Relaxed point defects in La4Cu4O4SeS3 (P4mm)

Each is one defect in a periodic cell, named by the atoms that it adds and removes. Nearby atoms may have rearranged, and its site needn't be the most stable one. Unless it was free, the lattice is the bulk crystal's, which may come from another functional.

One O vacancy (Cu16La16O15S12Se4, charge +2), relaxed in r2SCAN:
63
Lattice="-11.3236 0 0 0 -11.3236 0 -5.6618 -5.6618 8.5961" pbc="T T T"
La -2.816 -8.49 0.001
La -8.487 -2.816 0.001
O -7.281 -9.913 1.231
O -4.25 -9.914 1.227
O -1.224 -9.915 1.217
O -9.911 -7.278 1.233
O -7.075 -7.078 1.183
O -4.25 -7.087 1.23
O -9.912 -4.253 1.226
O -7.086 -4.25 1.228
O -4.252 -4.253 1.23
O -1.413 -4.254 1.221
O -4.252 -1.415 1.223
O -1.422 -1.425 1.168
O -9.911 -1.223 1.219
O -1.42 -7.076 1.277
O -7.076 -1.422 1.278
La -2.816 -11.338 2.46
La -5.686 -8.49 2.469
La -8.488 -5.681 2.469
La -2.857 -5.641 2.506
La -5.645 -2.854 2.508
La -11.339 -2.813 2.459
La -8.385 -11.44 2.638
La -11.447 -8.382 2.641
Se -11.299 -11.294 4.147
S -8.532 -8.532 4.115
S -2.832 -8.484 4.135
S -8.486 -2.832 4.137
S -2.816 -2.813 4.118
Se -5.651 -11.32 4.194
Se -5.68 -5.675 4.19
Se -11.326 -5.645 4.193
Cu -12.788 -12.79 5.572
Cu -9.832 -12.815 5.584
Cu -7.116 -12.834 5.632
Cu -4.171 -12.828 5.582
Cu -9.847 -9.851 5.648
Cu -12.822 -9.829 5.591
Cu -7.172 -9.821 5.593
Cu -4.158 -9.823 5.609
Cu -9.822 -7.168 5.589
Cu -7.176 -7.177 5.59
Cu -4.153 -7.156 5.591
Cu -12.831 -7.117 5.628
Cu -12.829 -4.165 5.589
Cu -9.823 -4.163 5.611
Cu -7.162 -4.154 5.596
Cu -4.162 -4.163 5.579
S -11.319 -14.151 6.907
S -5.627 -14.191 6.944
S -14.146 -11.329 6.906
S -8.475 -11.35 6.923
S -11.343 -8.479 6.922
S -5.662 -8.507 6.908
S -8.501 -5.671 6.909
S -14.189 -5.631 6.943
La -14.042 -14.043 8.434
La -5.781 -5.787 8.39
La -11.304 -11.31 8.54
La -5.669 -11.349 8.572
La -8.52 -8.526 8.557
La -11.345 -5.673 8.576

One O vacancy (Cu16La16O15S12Se4, charge +1, atomic moments summing to 0.4 μB), relaxed in r2SCAN:
63
Lattice="-11.3236 0 0 0 -11.3236 0 -5.6618 -5.6618 8.5961" pbc="T T T"
O -7.178 -9.913 1.228
O -4.251 -9.914 1.227
O -1.321 -9.912 1.224
O -9.912 -7.176 1.231
O -7.079 -7.081 1.206
O -4.25 -7.085 1.226
O -1.417 -7.08 1.245
O -9.912 -4.252 1.226
O -7.083 -4.251 1.228
O -4.25 -4.253 1.228
O -1.415 -4.253 1.222
O -4.251 -1.418 1.226
O -1.418 -1.421 1.199
O -9.912 -1.321 1.223
O -7.08 -1.418 1.253
La -2.825 -11.328 2.471
La -5.676 -8.493 2.477
La -8.496 -5.673 2.477
La -2.843 -5.656 2.493
La -11.331 -2.825 2.471
La -5.656 -2.844 2.495
La -8.433 -11.388 2.568
La -11.388 -8.434 2.561
S -8.516 -8.514 4.109
S -2.825 -8.484 4.13
S -8.496 -2.829 4.131
S -2.823 -2.819 4.124
Se -11.314 -11.306 4.159
Se -5.661 -11.318 4.193
Se -11.328 -5.657 4.194
Se -5.671 -5.666 4.192
Cu -12.803 -12.801 5.6
Cu -9.838 -12.815 5.584
Cu -7.133 -12.832 5.612
Cu -4.175 -12.827 5.582
Cu -12.822 -9.828 5.589
Cu -9.835 -9.842 5.624
Cu -7.171 -9.819 5.592
Cu -4.155 -9.822 5.605
Cu -9.821 -7.169 5.585
Cu -7.172 -7.173 5.597
Cu -4.153 -7.154 5.593
Cu -12.827 -7.133 5.632
Cu -12.83 -4.165 5.594
Cu -9.821 -4.166 5.611
Cu -7.163 -4.155 5.592
Cu -4.16 -4.162 5.587
S -11.324 -14.158 6.912
S -5.643 -14.18 6.938
S -14.154 -11.329 6.913
S -8.485 -11.34 6.916
S -11.33 -8.49 6.918
S -5.657 -8.497 6.91
S -8.495 -5.67 6.915
S -14.176 -5.643 6.941
La -14.095 -14.102 8.507
La -11.316 -11.321 8.548
La -5.724 -5.733 8.471
La -8.485 -14.159 8.587
La -5.664 -11.34 8.564
La -14.155 -8.487 8.589
La -8.507 -8.51 8.568
La -11.335 -5.67 8.567

One S vacancy (Cu16La16O16S11Se4, charge +2), loosely relaxed in r2SCAN:
63
Lattice="-11.3236 0 0 0 -11.3236 0 -5.6618 -5.6618 8.5961" pbc="T T T"
La -11.288 -11.325 0.015
La -5.691 -11.324 0.015
La -8.493 -8.519 0.022
La -8.492 -2.802 0.02
O -4.236 -7.068 1.095
O -1.422 -7.066 1.097
O -4.234 -4.257 1.095
O -1.422 -4.255 1.097
O -9.901 -7.061 1.247
O -7.08 -7.063 1.243
O -9.902 -4.259 1.245
O -7.082 -4.259 1.24
O -9.906 -9.905 1.289
O -7.075 -9.903 1.288
O -4.234 -9.914 1.262
O -1.424 -9.916 1.261
O -9.906 -1.416 1.29
O -7.075 -1.417 1.289
O -4.232 -1.406 1.26
O -1.425 -1.406 1.261
La -11.359 -8.457 2.444
La -5.624 -8.455 2.445
La -2.831 -5.66 2.375
La -11.356 -2.862 2.441
La -5.628 -2.865 2.438
La -8.494 -11.318 2.55
La -2.829 -11.319 2.536
La -8.49 -5.658 2.514
S -2.828 -8.461 4.126
Se -11.368 -5.653 4.137
Se -5.62 -5.653 4.132
S -2.826 -2.852 4.118
S -8.483 -14.128 4.27
Se -11.277 -11.323 4.305
Se -5.715 -11.314 4.302
S -8.494 -8.509 4.265
Cu -10.188 -13.164 5.385
Cu -6.777 -13.166 5.398
Cu -10.196 -9.475 5.396
Cu -6.792 -9.473 5.384
Cu -12.859 -12.878 5.626
Cu -4.125 -12.873 5.577
Cu -12.855 -9.759 5.6
Cu -4.126 -9.763 5.621
Cu -12.807 -7.12 5.63
Cu -4.161 -7.115 5.6
Cu -9.863 -6.987 5.59
Cu -7.094 -6.988 5.621
Cu -9.883 -4.327 5.626
Cu -7.118 -4.331 5.59
Cu -12.831 -4.188 5.607
Cu -4.172 -4.193 5.621
S -14.154 -11.322 6.908
S -14.149 -5.66 6.949
S -11.356 -14.205 7.002
S -5.612 -14.203 7.012
S -11.355 -8.44 7.012
S -5.621 -8.438 7.001
S -8.489 -5.664 6.977
La -16.89 -11.325 8.534
La -11.416 -11.322 8.531
La -8.487 -14.248 8.566
La -8.488 -8.401 8.563

One S vacancy (Cu16La16O16S11Se4, charge -2, atomic moments summing to 1 μB), loosely relaxed in r2SCAN:
63
Lattice="-11.3236 0 0 0 -11.3236 0 -5.6618 -5.6618 8.5961" pbc="T T T"
La -8.523 -8.525 0.026
La -2.847 -8.513 0.027
La -8.504 -2.851 0.024
O -9.947 -9.95 1.216
O -7.097 -9.943 1.232
O -9.943 -7.097 1.229
O -4.271 -4.275 1.206
O -1.455 -4.264 1.208
O -4.259 -1.458 1.22
O -1.45 -1.454 1.198
O -4.28 -9.931 1.277
O -1.431 -9.938 1.266
O -7.099 -7.102 1.251
O -4.291 -7.098 1.255
O -1.436 -7.098 1.28
O -9.929 -4.279 1.269
O -7.093 -4.288 1.252
O -9.935 -1.435 1.265
O -7.094 -1.441 1.281
La -2.846 -11.361 2.489
La -8.521 -11.325 2.546
La -11.326 -8.518 2.546
La -8.539 -5.718 2.545
La -2.864 -5.678 2.483
La -5.678 -2.865 2.487
La -11.362 -2.849 2.484
La -5.727 -8.542 2.553
S -2.86 -2.862 4.12
Se -5.627 -11.387 4.2
Se -11.359 -11.349 4.219
Cu -8.61 -8.612 4.15
S -2.855 -8.513 4.153
Se -5.706 -5.694 4.244
Se -11.393 -5.615 4.195
S -8.512 -2.866 4.156
Cu -7.14 -12.86 5.644
Cu -12.832 -12.84 5.593
Cu -9.822 -12.796 5.612
Cu -4.155 -12.837 5.601
Cu -7.158 -9.857 5.597
Cu -4.19 -9.864 5.648
Cu -12.781 -9.8 5.63
Cu -7.257 -7.304 5.624
Cu -4.168 -7.174 5.605
Cu -12.855 -7.135 5.643
Cu -9.804 -7.11 5.584
Cu -12.84 -4.154 5.609
Cu -7.189 -4.179 5.629
Cu -4.173 -4.185 5.609
Cu -9.863 -4.2 5.655
S -11.345 -14.162 6.947
S -5.637 -14.184 6.946
S -8.433 -11.405 6.949
S -14.155 -11.349 6.941
S -11.364 -8.411 6.93
S -5.576 -8.496 7.001
S -14.176 -5.648 6.951
S -8.503 -5.595 7.018
La -8.531 -8.531 8.493
La -5.692 -11.354 8.574
La -11.347 -11.349 8.559
La -11.346 -5.699 8.582
La -5.683 -5.685 8.565

One S vacancy (Cu16La16O16S11Se4, charge +1, atomic moments summing to 0.5 μB), relaxed in r2SCAN:
63
Lattice="-11.3236 0 0 0 -11.3236 0 -5.6618 -5.6618 8.5961" pbc="T T T"
O -9.91 -9.902 1.238
O -7.072 -9.902 1.232
O -4.246 -9.913 1.241
O -1.413 -9.91 1.239
O -9.9 -7.075 1.249
O -7.084 -7.073 1.247
O -4.243 -7.067 1.166
O -1.418 -7.069 1.168
O -7.084 -4.246 1.249
O -4.242 -4.25 1.165
O -1.42 -4.249 1.168
O -9.912 -1.413 1.237
O -7.07 -1.414 1.231
O -4.242 -1.405 1.239
O -1.416 -1.405 1.239
O -9.899 -4.244 1.253
La -2.833 -5.656 2.434
La -8.492 -11.319 2.497
La -2.83 -11.319 2.499
La -11.335 -8.482 2.48
La -5.652 -8.482 2.477
La -8.491 -5.659 2.51
La -11.338 -2.83 2.481
La -5.651 -2.831 2.474
S -2.836 -8.473 4.126
S -2.829 -2.843 4.125
Se -11.329 -11.324 4.234
Se -5.662 -11.324 4.228
S -8.486 -8.518 4.221
Se -11.338 -5.654 4.179
Se -5.647 -5.655 4.176
S -8.489 -2.78 4.212
Cu -12.834 -12.842 5.603
Cu -4.151 -12.835 5.588
Cu -9.792 -12.714 5.581
Cu -7.188 -12.72 5.591
Cu -9.802 -9.912 5.586
Cu -7.199 -9.935 5.584
Cu -12.839 -9.808 5.59
Cu -4.153 -9.808 5.601
Cu -12.807 -7.158 5.608
Cu -4.167 -7.161 5.593
Cu -9.823 -7.083 5.579
Cu -7.099 -7.111 5.621
Cu -12.819 -4.161 5.598
Cu -9.827 -4.225 5.59
Cu -7.147 -4.223 5.583
Cu -4.167 -4.16 5.6
S -11.267 -14.121 6.896
S -5.705 -14.12 6.898
S -14.152 -11.324 6.914
S -11.274 -8.521 6.898
S -5.7 -8.537 6.905
S -14.153 -5.665 6.911
S -8.483 -5.662 6.934
La -14.154 -14.157 8.592
La -8.494 -14.196 8.569
La -16.934 -11.32 8.562
La -11.372 -11.321 8.557
La -14.155 -8.486 8.594
La -8.491 -8.449 8.566
La -11.325 -5.658 8.567
La -5.653 -5.658 8.57

One S vacancy (Cu16La16O16S11Se4, charge -1, atomic moments summing to 0.5 μB), relaxed in r2SCAN:
63
Lattice="-11.3236 0 0 0 -11.3236 0 -5.6618 -5.6618 8.5961" pbc="T T T"
La -8.491 -8.494 0.028
O -1.404 -9.917 1.238
O -4.26 -7.079 1.246
O -7.069 -4.258 1.237
O -4.246 -4.251 1.208
O -1.428 -4.234 1.215
O -9.907 -1.403 1.247
O -4.23 -1.432 1.227
O -1.412 -1.415 1.21
O -9.902 -9.906 1.273
O -7.083 -9.902 1.287
O -4.24 -9.916 1.266
O -9.906 -7.08 1.275
O -7.079 -7.083 1.273
O -1.422 -7.075 1.26
O -9.911 -4.24 1.26
O -7.07 -1.423 1.267
La -8.479 -11.338 2.526
La -2.818 -11.335 2.484
La -11.346 -8.478 2.517
La -5.648 -8.507 2.527
La -2.843 -5.652 2.479
La -8.507 -5.64 2.517
La -11.334 -2.819 2.477
La -5.65 -2.847 2.482
S -2.819 -8.495 4.149
S -8.49 -2.842 4.149
S -2.832 -2.829 4.136
Se -5.599 -11.387 4.168
Se -11.408 -5.576 4.15
Se -11.189 -11.181 4.298
Se -5.803 -5.796 4.3
Cu -9.362 -9.341 4.965
Cu -7.646 -7.619 4.968
Cu -9.941 -7.047 5.538
Cu -12.797 -12.818 5.624
Cu -9.812 -12.821 5.615
Cu -7.126 -12.825 5.625
Cu -4.155 -12.831 5.601
Cu -7.076 -9.91 5.577
Cu -4.16 -9.861 5.623
Cu -12.803 -9.79 5.641
Cu -4.164 -7.174 5.616
Cu -12.809 -7.127 5.629
Cu -9.858 -4.176 5.63
Cu -7.196 -4.181 5.641
Cu -4.17 -4.19 5.624
Cu -12.836 -4.15 5.609
S -5.633 -14.186 6.936
S -11.337 -14.145 6.942
S -14.123 -11.352 6.935
S -14.164 -5.647 6.942
S -8.415 -11.42 6.983
S -5.567 -8.572 6.981
S -11.354 -8.405 6.967
S -8.578 -5.634 6.965
La -8.491 -8.494 8.502
La -8.493 -14.155 8.586
La -11.325 -11.332 8.554
La -5.664 -11.321 8.567
La -14.154 -8.492 8.586
La -11.318 -5.669 8.579
La -5.654 -5.663 8.555

One S vacancy (Cu16La16O16S11Se4, charge -3, atomic moments summing to 0.5 μB), loosely relaxed in r2SCAN:
63
Lattice="-11.3236 0 0 0 -11.3236 0 -5.6618 -5.6618 8.5961" pbc="T T T"
La -2.861 -8.516 0.036
La -8.498 -2.859 0.034
La -8.52 -8.526 0.052
O -7.094 -9.956 1.245
O -9.948 -9.95 1.235
O -9.958 -7.096 1.232
O -4.262 -4.272 1.18
O -1.461 -4.261 1.173
O -4.251 -1.471 1.183
O -1.456 -1.46 1.177
O -4.286 -9.944 1.293
O -1.441 -9.943 1.266
O -7.107 -7.108 1.282
O -4.29 -7.098 1.275
O -1.441 -7.094 1.272
O -9.927 -4.282 1.283
O -7.087 -4.291 1.271
O -9.932 -1.437 1.278
O -7.078 -1.443 1.29
La -2.851 -11.377 2.474
La -2.857 -5.668 2.47
La -11.375 -2.851 2.459
La -5.66 -2.862 2.48
La -8.511 -11.329 2.576
La -5.737 -8.556 2.576
La -11.335 -8.509 2.569
La -8.559 -5.73 2.561
S -2.861 -2.867 4.116
Se -5.551 -11.465 4.205
Se -11.371 -11.357 4.231
Cu -8.648 -8.654 4.162
S -2.869 -8.504 4.18
Se -5.69 -5.672 4.238
Se -11.48 -5.555 4.186
S -8.527 -2.863 4.181
Cu -7.009 -9.799 5.393
Cu -7.236 -7.235 5.421
Cu -9.79 -6.984 5.359
Cu -4.113 -12.882 5.645
Cu -12.802 -12.835 5.632
Cu -7.14 -12.809 5.643
Cu -12.778 -9.807 5.639
Cu -12.805 -7.146 5.644
Cu -4.199 -7.142 5.65
Cu -9.89 -4.235 5.621
Cu -7.216 -4.2 5.649
Cu -4.194 -4.219 5.647
Cu -12.88 -4.115 5.646
Cu -9.861 -12.785 5.655
Cu -4.199 -9.86 5.66
S -11.355 -14.17 6.972
S -5.644 -14.197 6.953
S -14.147 -11.372 6.963
S -8.444 -11.442 6.982
S -11.408 -8.439 6.976
S -14.171 -5.653 6.968
S -5.506 -8.52 7.07
S -8.539 -5.558 7.052
La -8.519 -8.529 8.426
La -11.355 -11.364 8.57
La -5.687 -11.345 8.569
La -11.339 -5.699 8.58
La -5.68 -5.69 8.586

One Se vacancy (Cu16La16O16S12Se3, charge +2), relaxed in r2SCAN:
63
Lattice="-11.3236 0 0 0 -11.3236 0 -5.6618 -5.6618 8.5961" pbc="T T T"
La -11.323 -11.329 0.042
La -8.518 -8.517 0.011
La -2.808 -8.519 0.009
La -8.519 -2.806 0.013
La -2.805 -2.807 0.012
O -7.068 -9.913 1.205
O -4.258 -9.916 1.204
O -9.915 -7.066 1.205
O -7.083 -7.081 1.199
O -4.243 -7.081 1.197
O -1.412 -7.067 1.204
O -9.915 -4.258 1.206
O -1.412 -4.258 1.206
O -7.084 -4.242 1.198
O -4.244 -4.243 1.197
O -7.068 -1.412 1.207
O -4.259 -1.411 1.204
O -9.92 -9.918 1.333
O -1.406 -9.919 1.335
O -9.921 -1.404 1.335
O -1.406 -1.405 1.336
La -8.418 -11.323 2.487
La -2.91 -11.323 2.489
La -5.664 -8.469 2.459
La -11.327 -8.414 2.489
La -8.475 -5.661 2.463
La -2.857 -5.66 2.463
La -11.326 -2.905 2.488
La -5.665 -2.852 2.462
S -8.503 -8.5 4.097
S -2.836 -8.491 4.089
S -8.499 -2.827 4.094
S -2.827 -2.823 4.097
Se -5.665 -11.324 4.161
Se -11.325 -5.663 4.16
Se -5.665 -5.662 4.196
Cu -7.041 -12.839 5.616
Cu -4.276 -12.842 5.586
Cu -7.045 -9.795 5.579
Cu -4.293 -9.811 5.626
Cu -7.16 -7.162 5.598
Cu -4.155 -7.17 5.585
Cu -12.839 -7.034 5.627
Cu -9.805 -7.05 5.585
Cu -12.859 -4.285 5.573
Cu -9.811 -4.286 5.616
Cu -7.169 -4.155 5.582
Cu -4.165 -4.165 5.598
Cu -13.021 -13.025 5.735
Cu -9.62 -13.03 5.727
Cu -13.041 -9.609 5.719
Cu -9.627 -9.629 5.735
S -11.323 -14.109 6.798
S -14.097 -11.321 6.796
S -8.543 -11.327 6.799
S -11.328 -8.552 6.797
S -5.657 -14.185 6.948
S -8.464 -5.669 6.948
S -5.665 -8.465 6.952
S -14.185 -5.661 6.952
La -11.323 -11.328 8.523
La -5.663 -11.324 8.529
La -11.327 -5.664 8.53

One Se vacancy (Cu16La16O16S12Se3, charge -2), relaxed in r2SCAN:
63
Lattice="-11.3236 0 0 0 -11.3236 0 -5.6618 -5.6618 8.5961" pbc="T T T"
La -8.493 -8.5 0.014
La -2.825 -2.834 0.014
O -1.421 -9.905 1.247
O -7.073 -7.079 1.246
O -4.258 -7.068 1.223
O -7.058 -4.266 1.23
O -4.247 -4.253 1.246
O -9.924 -9.925 1.269
O -7.086 -9.911 1.276
O -4.252 -9.905 1.261
O -9.896 -7.08 1.264
O -1.421 -7.075 1.262
O -9.892 -4.245 1.279
O -1.415 -4.239 1.278
O -9.911 -1.415 1.252
O -7.079 -1.433 1.276
O -4.248 -1.429 1.261
O -1.401 -1.402 1.271
La -8.503 -11.351 2.531
La -2.841 -11.3 2.516
La -11.349 -8.487 2.517
La -5.655 -8.492 2.494
La -8.487 -5.654 2.5
La -2.835 -5.672 2.495
La -11.299 -2.822 2.532
La -5.67 -2.837 2.502
S -2.959 -8.369 4.131
Se -5.661 -11.324 4.223
Se -11.322 -5.662 4.222
Se -5.663 -5.664 4.244
S -8.382 -2.937 4.152
S -13.934 -13.927 4.281
S -8.728 -8.719 4.282
Cu -12.174 -12.139 4.789
Cu -10.509 -10.489 4.791
Cu -12.791 -9.852 5.249
Cu -9.892 -12.769 5.3
Cu -4.088 -12.74 5.646
Cu -4.127 -9.834 5.625
Cu -12.823 -7.187 5.617
Cu -9.913 -7.235 5.648
Cu -7.236 -7.25 5.649
Cu -9.828 -4.12 5.641
Cu -7.217 -12.805 5.65
Cu -7.219 -9.866 5.653
Cu -4.198 -7.127 5.669
Cu -7.13 -4.192 5.672
Cu -12.785 -4.106 5.657
Cu -4.088 -4.093 5.654
S -5.621 -14.164 6.936
S -5.684 -8.489 6.946
S -8.481 -5.71 6.934
S -14.162 -5.64 6.946
S -11.256 -14.274 7.046
S -14.215 -11.235 7.022
S -11.423 -8.433 7.015
S -8.375 -11.383 7.054
La -11.322 -11.328 8.499
La -8.505 -14.146 8.573
La -5.654 -11.323 8.582
La -14.14 -8.511 8.582
La -11.327 -5.668 8.578
La -5.665 -5.663 8.585

One Se vacancy (Cu16La16O16S12Se3, charge +1, atomic moments summing to 0.5 μB), relaxed in r2SCAN:
63
Lattice="-11.3236 0 0 0 -11.3236 0 -5.6618 -5.6618 8.5961" pbc="T T T"
La -0.001 -0.004 0.003
O -7.071 -9.912 1.213
O -4.257 -9.912 1.216
O -9.913 -7.07 1.212
O -7.086 -7.086 1.242
O -4.242 -7.083 1.24
O -1.415 -7.069 1.216
O -9.914 -4.256 1.214
O -1.415 -4.256 1.213
O -7.086 -4.24 1.242
O -4.24 -4.241 1.241
O -7.07 -1.413 1.215
O -4.257 -1.415 1.211
O -9.916 -9.915 1.283
O -1.41 -9.916 1.287
O -9.918 -1.408 1.286
O -1.411 -1.41 1.285
La -8.459 -11.323 2.491
La -2.874 -11.325 2.487
La -11.325 -8.454 2.489
La -5.666 -8.493 2.487
La -8.497 -5.663 2.485
La -2.833 -5.661 2.489
La -11.327 -2.867 2.489
La -5.664 -2.829 2.487
Se -5.662 -11.325 4.202
S -8.576 -8.573 4.17
S -2.768 -8.558 4.156
Se -11.325 -5.664 4.201
Se -5.668 -5.658 4.216
S -8.567 -2.76 4.158
S -2.753 -2.751 4.169
Cu -12.677 -9.972 5.545
Cu -7.16 -12.834 5.607
Cu -4.158 -12.833 5.599
Cu -9.988 -12.663 5.553
Cu -12.641 -12.636 5.571
Cu -10.015 -10.011 5.569
Cu -7.165 -9.816 5.601
Cu -4.166 -9.815 5.614
Cu -12.833 -7.159 5.613
Cu -9.814 -7.167 5.598
Cu -7.165 -7.166 5.605
Cu -4.162 -7.162 5.595
Cu -12.831 -4.16 5.602
Cu -9.814 -4.165 5.609
Cu -7.166 -4.158 5.601
Cu -4.16 -4.159 5.604
S -5.66 -14.154 6.918
S -11.321 -14.109 6.854
S -14.099 -11.32 6.858
S -8.541 -11.328 6.854
S -11.329 -8.55 6.858
S -5.66 -8.495 6.916
S -14.154 -5.665 6.916
S -8.495 -5.666 6.918
La -5.663 -11.324 8.541
La -11.326 -5.663 8.541
La -14.16 -14.162 8.589
La -8.49 -14.161 8.591
La -11.325 -11.326 8.577
La -14.161 -8.49 8.594
La -8.488 -8.491 8.589

One Se vacancy (Cu16La16O16S12Se3, charge -1, atomic moments summing to 0.5 μB), loosely relaxed in r2SCAN:
63
Lattice="-11.3236 0 0 0 -11.3236 0 -5.6618 -5.6618 8.5961" pbc="T T T"
La -8.49 -8.495 0.003
La -2.831 -2.836 0.004
O -9.9 -7.08 1.247
O -4.255 -7.071 1.247
O -7.069 -4.258 1.249
O -4.246 -1.426 1.248
O -9.923 -9.924 1.258
O -7.085 -9.911 1.252
O -4.25 -9.907 1.254
O -1.412 -9.914 1.25
O -7.08 -7.08 1.253
O -1.421 -7.076 1.254
O -9.902 -4.248 1.257
O -4.246 -4.246 1.253
O -1.416 -4.241 1.254
O -9.918 -1.409 1.256
O -7.077 -1.425 1.256
O -1.401 -1.402 1.26
La -8.492 -11.339 2.516
La -2.846 -11.313 2.508
La -11.336 -8.48 2.508
La -5.663 -8.499 2.495
La -8.499 -5.66 2.501
La -2.828 -5.663 2.496
La -11.312 -2.835 2.518
La -5.667 -2.828 2.501
S -2.884 -8.443 4.119
S -8.461 -2.862 4.141
Se -5.667 -11.319 4.214
Se -11.33 -5.659 4.213
Se -5.666 -5.66 4.229
S -13.94 -13.942 4.282
S -8.708 -8.709 4.282
Cu -12.2 -12.187 4.938
Cu -10.463 -10.45 4.938
Cu -12.783 -9.868 5.421
Cu -9.896 -12.753 5.477
Cu -7.188 -12.814 5.632
Cu -4.097 -12.748 5.632
Cu -4.148 -9.828 5.62
Cu -12.822 -7.176 5.618
Cu -9.9 -7.225 5.636
Cu -7.228 -7.234 5.65
Cu -4.165 -7.161 5.612
Cu -7.166 -4.158 5.618
Cu -9.829 -4.143 5.626
Cu -7.213 -9.868 5.659
Cu -12.783 -4.112 5.661
Cu -4.096 -4.098 5.653
S -5.635 -14.159 6.925
S -5.67 -8.488 6.934
S -14.159 -5.656 6.933
S -8.489 -5.692 6.925
S -11.255 -14.209 6.993
S -8.442 -11.39 6.996
S -14.164 -11.25 6.966
S -11.402 -8.487 6.964
La -11.321 -11.329 8.529
La -8.508 -14.143 8.578
La -5.662 -11.326 8.575
La -14.141 -8.509 8.582
La -11.324 -5.664 8.574
La -5.662 -5.664 8.559

One La vacancy (Cu16La15O16S12Se4, charge -3), loosely relaxed in r2SCAN:
63
Lattice="-11.3236 0 0 0 -11.3236 0 -5.6618 -5.6618 8.5961" pbc="T T T"
O -4.22 -9.903 1.201
O -1.44 -9.907 1.199
O -4.221 -7.074 1.2
O -1.44 -7.076 1.201
O -9.907 -4.221 1.201
O -7.079 -4.217 1.198
O -4.25 -4.249 1.206
O -1.412 -4.247 1.205
O -9.909 -1.441 1.202
O -7.079 -1.441 1.201
O -4.249 -1.412 1.206
O -1.412 -1.409 1.208
O -10.019 -10.014 1.367
O -6.972 -10.012 1.367
O -10.015 -6.967 1.362
O -6.97 -6.968 1.365
La -8.495 -11.26 2.443
La -2.835 -11.306 2.446
La -11.264 -8.488 2.446
La -5.724 -8.489 2.445
La -8.491 -5.72 2.445
La -2.829 -5.668 2.447
La -11.315 -2.829 2.448
La -5.677 -2.827 2.447
S -8.494 -8.488 4.149
S -2.827 -8.491 4.085
S -8.494 -2.833 4.084
S -2.829 -2.831 4.136
Se -11.351 -11.344 4.215
Se -5.644 -11.34 4.21
Se -11.35 -5.634 4.207
Se -5.637 -5.634 4.215
Cu -9.817 -12.832 5.591
Cu -7.17 -12.831 5.606
Cu -4.14 -12.846 5.635
Cu -12.838 -9.814 5.598
Cu -9.834 -9.836 5.606
Cu -7.156 -9.828 5.59
Cu -4.154 -9.817 5.606
Cu -12.829 -7.175 5.606
Cu -4.152 -7.171 5.592
Cu -9.841 -7.142 5.577
Cu -7.145 -7.148 5.608
Cu -9.811 -4.155 5.606
Cu -12.844 -4.138 5.638
Cu -7.171 -4.147 5.597
Cu -12.846 -12.851 5.678
Cu -4.13 -4.142 5.68
S -11.273 -14.16 6.919
S -5.703 -14.154 6.918
S -14.156 -11.281 6.92
S -8.489 -11.322 6.905
S -11.311 -8.491 6.905
S -5.662 -8.498 6.906
S -14.147 -5.713 6.92
S -8.492 -5.672 6.905
La -16.907 -16.91 8.566
La -11.4 -16.908 8.575
La -8.49 -14.154 8.557
La -16.911 -11.399 8.566
La -11.403 -11.398 8.568
La -14.154 -8.491 8.557
La -8.491 -8.491 8.575

One Cu vacancy (Cu15La16O16S12Se4, charge -1), loosely relaxed in r2SCAN:
63
Lattice="-11.3236 0 0 0 -11.3236 0 -5.6618 -5.6618 8.5961" pbc="T T T"
O -7.086 -9.908 1.246
O -4.249 -9.909 1.235
O -1.411 -9.913 1.245
O -9.91 -7.086 1.246
O -7.068 -7.067 1.199
O -4.248 -7.068 1.215
O -4.251 -4.253 1.211
O -9.912 -4.249 1.232
O -7.071 -4.246 1.217
O -1.423 -4.248 1.217
O -9.913 -1.408 1.247
O -4.25 -1.422 1.219
O -1.428 -1.43 1.201
O -9.911 -9.907 1.252
O -1.405 -7.087 1.265
O -7.088 -1.402 1.267
La -8.515 -11.311 2.532
La -2.828 -11.335 2.487
La -11.321 -8.505 2.531
La -5.671 -8.477 2.487
La -8.486 -5.666 2.484
La -2.837 -5.658 2.483
La -11.333 -2.821 2.489
La -5.66 -2.832 2.481
S -8.464 -8.463 4.119
S -2.83 -8.488 4.129
S -8.488 -2.827 4.128
S -2.845 -2.845 4.116
Se -11.349 -11.337 4.213
Se -5.656 -11.317 4.194
Se -11.326 -5.651 4.195
Se -5.657 -5.649 4.188
Cu -12.824 -12.826 5.592
Cu -9.814 -12.759 5.596
Cu -7.141 -12.828 5.619
Cu -4.166 -12.824 5.585
Cu -12.768 -9.808 5.604
Cu -7.271 -9.834 5.593
Cu -4.149 -9.825 5.61
Cu -9.835 -7.272 5.585
Cu -7.173 -7.172 5.614
Cu -4.166 -7.16 5.587
Cu -12.83 -7.143 5.621
Cu -12.827 -4.159 5.593
Cu -7.165 -4.159 5.594
Cu -4.162 -4.166 5.605
Cu -9.821 -4.149 5.607
S -11.322 -14.164 6.92
S -5.641 -14.174 6.932
S -8.434 -11.371 6.945
S -14.163 -11.332 6.92
S -5.65 -8.493 6.916
S -11.364 -8.437 6.944
S -8.487 -5.656 6.915
S -14.169 -5.648 6.933
La -11.316 -11.315 8.516
La -8.514 -8.509 8.546
La -14.159 -14.157 8.587
La -8.482 -14.149 8.586
La -5.667 -11.337 8.559
La -14.149 -8.481 8.59
La -11.33 -5.673 8.559
La -5.659 -5.663 8.572
